Relaxed point defects in NY4Pt2 (P4/mmm)

Each is one defect in a periodic cell, named by the atoms that it adds and removes. Nearby atoms may have rearranged, and its site needn't be the most stable one. Unless it was free, the lattice is the bulk crystal's, which may come from another functional.

One interstitial He atom (HeN2Pt4Y8), relaxed in r2SCAN with the lattice free:
15
Lattice="-3.5112 -3.6515 -0.2874 3.5111 6.3878 -11.358 14.0447 12.7756 -22.7161" pbc="T T T"
Y 14.047 15.443 -31.863
Pt 12.266 13.516 -30.58
Y 14.047 15.129 -28.551
N 10.535 9.254 -22.923
Y 12.289 11.085 -22.808
Y 7.024 9.077 -20.501
Pt 5.293 7.128 -19.222
Y 7.024 8.914 -17.173
He 7.024 6.928 -16.379
Pt 5.272 4.983 -15.061
Y 7.024 6.716 -13.721
N 3.513 2.872 -11.572
Y 5.271 4.698 -11.45
Pt -1.757 -1.405 -3.703
Y 0.002 0.329 -2.404
